Relaxed structures: In0.125Ga0.875P/GaP on In0.125Ga0.875P(110)

Each layer is strained to the substrate's lattice, and an alloy is one quasirandom cell.

Bulk In0.125Ga0.875P, strained in its (110) plane (14 Ga, 2 In and 16 P atoms), relaxed in r2SCAN+rVV10:
32
Lattice="7.7655 0 0 0 10.982 0 0 0 7.7662" pbc="T T T"
P 5.822 4.119 0.97
Ga 3.899 5.514 0.987
Ga 7.748 5.516 0.986
P 2.035 9.524 0.972
P 5.735 9.5 0.98
Ga 3.902 10.949 0.989
In 7.754 10.959 0.991
P 1.942 4.204 1.063
P 3.883 1.372 2.913
Ga 1.96 2.779 2.93
Ga 5.808 2.771 2.928
P 3.897 6.862 2.926
P 7.753 6.887 2.913
Ga 1.959 8.214 2.928
Ga 5.809 8.211 2.926
P 0.004 1.462 3.005
P 1.951 4.228 4.764
Ga 3.898 5.515 4.84
Ga 7.746 5.519 4.839
P 5.824 9.584 4.837
Ga 3.899 10.957 4.838
Ga 7.748 10.963 4.833
P 5.808 4.142 4.855
P 1.94 9.609 4.852
P 7.669 1.373 6.7
P 3.974 1.284 6.799
In 1.961 2.768 6.783
Ga 5.802 2.764 6.78
P 3.883 6.84 6.782
P 0 6.865 6.795
Ga 1.958 8.213 6.779
Ga 5.808 8.209 6.776

Bulk GaP, strained in its (110) plane (GaP), relaxed in r2SCAN+rVV10:
{"group": "Imm2", "cell": {"a": 3.824, "b": 3.883, "c": 5.491}, "sites": [["Ga", "2a", 0, 0, 0.251], ["P", "2b", 0, 0.5, 0.499]]}

A superlattice of the two layers (60 Ga, 4 In and 64 P atoms), relaxed in r2SCAN:
128
Lattice="7.7655 0 0 0 10.982 0 0 0 30.8277" pbc="T T T"
In 0.002 0.004 0.972
P 1.939 4.113 0.966
P 5.823 4.114 0.999
Ga 0 5.482 0.992
Ga 3.88 5.476 0.985
P 2.033 9.528 0.995
P 5.731 9.539 0.978
Ga 3.879 10.978 0.996
P 3.882 1.366 2.933
Ga 1.957 2.763 2.904
Ga 5.808 2.759 2.946
P 3.888 6.846 2.916
P 7.757 6.872 2.908
Ga 1.957 8.205 2.941
Ga 5.806 8.204 2.905
P 0.001 1.448 3.016
P 1.949 4.221 4.737
Ga 3.898 5.509 4.839
Ga 7.745 5.513 4.839
P 5.824 9.56 4.833
Ga 3.901 10.938 4.844
Ga 7.746 10.944 4.842
P 5.808 4.136 4.865
P 1.941 9.595 4.863
P 7.668 1.356 6.71
P 3.975 1.274 6.796
In 1.96 2.758 6.762
Ga 5.803 2.752 6.784
P 3.882 6.829 6.786
P 0.001 6.854 6.795
Ga 1.958 8.201 6.785
Ga 5.809 8.195 6.778
P 5.824 4.108 8.735
Ga 7.749 5.502 8.746
P 2.036 9.515 8.74
P 5.738 9.491 8.745
P 1.941 4.188 8.818
Ga 3.899 5.498 8.752
Ga 3.903 10.939 8.75
In 7.757 10.955 8.781
P 3.885 1.369 10.666
Ga 1.963 2.776 10.697
Ga 5.808 2.766 10.694
P 3.898 6.841 10.697
P 7.755 6.873 10.67
Ga 1.962 8.196 10.688
Ga 5.809 8.195 10.687
P 0.005 1.461 10.801
P 1.95 4.21 12.548
P 5.818 4.127 12.627
Ga 3.902 5.509 12.626
Ga 7.75 5.51 12.597
P 1.942 9.605 12.597
P 5.826 9.581 12.587
Ga 3.9 10.95 12.583
Ga 7.75 10.955 12.628
P 3.976 1.284 14.534
Ga 5.825 2.732 14.543
P 0.001 6.871 14.537
P 3.884 6.88 14.55
Ga 1.941 8.24 14.534
Ga 5.827 8.236 14.541
P 7.672 1.283 14.57
In 1.94 2.735 14.566
P 5.823 4.128 16.46
Ga 3.901 5.523 16.49
Ga 7.748 5.522 16.485
P 1.941 9.611 16.464
P 5.824 9.577 16.493
Ga 7.747 10.947 16.502
Ga 3.901 10.95 16.483
P 1.942 4.215 16.587
P 0.001 1.386 18.389
P 3.882 1.384 18.381
Ga 5.824 2.749 18.382
Ga 1.942 2.753 18.426
P 3.89 6.886 18.411
P 7.758 6.887 18.408
Ga 1.942 8.24 18.388
Ga 5.823 8.238 18.423
Ga 0.002 0.011 20.307
Ga 3.881 0.011 20.308
P 1.942 4.129 20.336
P 5.824 4.13 20.301
Ga 0.001 5.492 20.313
Ga 3.882 5.491 20.313
P 1.941 9.627 20.303
P 5.824 9.637 20.318
P 0.001 1.393 22.217
P 3.882 1.389 22.227
Ga 1.942 2.751 22.241
Ga 5.823 2.752 22.219
P 3.883 6.879 22.221
P 7.764 6.879 22.225
Ga 1.942 8.241 22.218
Ga 5.823 8.243 22.224
Ga 3.883 0.004 24.14
Ga 7.765 0.003 24.118
P 1.942 4.138 24.145
P 5.823 4.134 24.135
Ga 3.883 5.5 24.136
Ga 7.764 5.498 24.143
P 1.94 9.625 24.133
P 5.825 9.625 24.136
P 0 1.382 26.023
Ga 1.94 2.746 26.047
Ga 5.824 2.745 26.046
P 3.883 6.892 26.042
P 3.882 1.383 26.058
P 7.764 6.882 26.057
Ga 1.939 8.247 26.052
Ga 5.825 8.246 26.051
Ga 7.764 0.004 27.934
P 1.948 4.143 27.945
Ga 3.882 5.494 27.936
Ga 3.882 0.001 27.978
P 5.816 4.141 27.952
Ga 7.764 5.496 27.971
P 1.94 9.618 27.978
P 5.824 9.618 27.974
P 7.764 1.468 29.769
P 3.881 1.381 29.898
Ga 1.958 2.772 29.855
Ga 5.805 2.775 29.873
P 3.882 6.831 29.869
P 7.763 6.865 29.898
Ga 1.959 8.205 29.879
Ga 5.804 8.206 29.872
